Relaxed structures: Mo(110) on TaC(001) (rock salt structure)

The metal film is strained to fit the substrate, and the learned potential PET-MAD placed it. DFT then relaxed the substrate's upper half and the film's two nearest planes, with the rest of the film rigid.

The substrate's slab alone (20 C and 20 Ta atoms), relaxed in r2SCAN+rVV10:
40
Lattice="3.1496 3.1496 0 -6.2993 9.4489 0 0 0 26.6906" pbc="T T F"
C 1.574 1.574 5.5
C -1.576 4.723 5.5
C 1.574 4.723 5.5
C -4.726 7.873 5.5
C -1.576 7.873 5.5
Ta -0.001 3.149 5.703
Ta 3.149 3.149 5.703
Ta -3.15 6.298 5.703
Ta -0.001 6.298 5.703
Ta -3.15 9.448 5.703
C 0 0 7.799
Ta 1.575 1.575 7.799
C 0 3.15 7.799
Ta -1.575 4.724 7.799
Ta 1.575 4.724 7.799
C -3.15 6.299 7.799
C 0 6.299 7.799
Ta -4.724 7.874 7.799
Ta -1.575 7.874 7.799
C -3.15 9.449 7.799
Ta 0 3.147 9.947
Ta -3.15 6.297 9.947
Ta 0 6.297 9.947
Ta -3.15 9.446 9.947
Ta -3.15 12.596 9.947
C -1.575 4.722 10.06
C 1.575 4.722 10.06
C -4.725 7.872 10.06
C -1.575 7.872 10.06
C -4.725 11.021 10.06
Ta -1.575 4.722 12.111
Ta 1.575 4.722 12.111
Ta -4.725 7.872 12.111
Ta -1.575 7.872 12.111
Ta -4.725 11.021 12.111
C 0 3.147 12.299
C -3.15 6.297 12.299
C 0 6.297 12.299
C -3.15 9.447 12.299
C -3.15 12.596 12.299

The strained film alone (28 Mo atoms), relaxed in r2SCAN+rVV10:
28
Lattice="3.1496 3.1496 0 -6.2993 9.4489 0 0 0 26.6906" pbc="T T F"
Mo 1.604 1.861 14.7
Mo -0.645 4.111 14.7
Mo 2.054 4.561 14.7
Mo -2.895 6.361 14.7
Mo -0.196 6.81 14.7
Mo -5.145 8.61 14.7
Mo -2.445 9.06 14.7
Mo 0.025 0.287 16.82
Mo 0.475 2.986 16.82
Mo -1.775 5.236 16.82
Mo 0.925 5.686 16.82
Mo -4.025 7.486 16.82
Mo -1.325 7.936 16.82
Mo -3.575 10.185 16.82
Mo 1.6 1.86 19.056
Mo -0.65 4.11 19.056
Mo 2.05 4.56 19.056
Mo -2.9 6.36 19.056
Mo -0.2 6.809 19.056
Mo -5.149 8.609 19.056
Mo -2.45 9.059 19.056
Mo 0.025 0.285 21.278
Mo 0.475 2.985 21.278
Mo -1.775 5.235 21.278
Mo 0.925 5.685 21.278
Mo -4.025 7.484 21.278
Mo -1.325 7.934 21.278
Mo -3.575 10.184 21.278
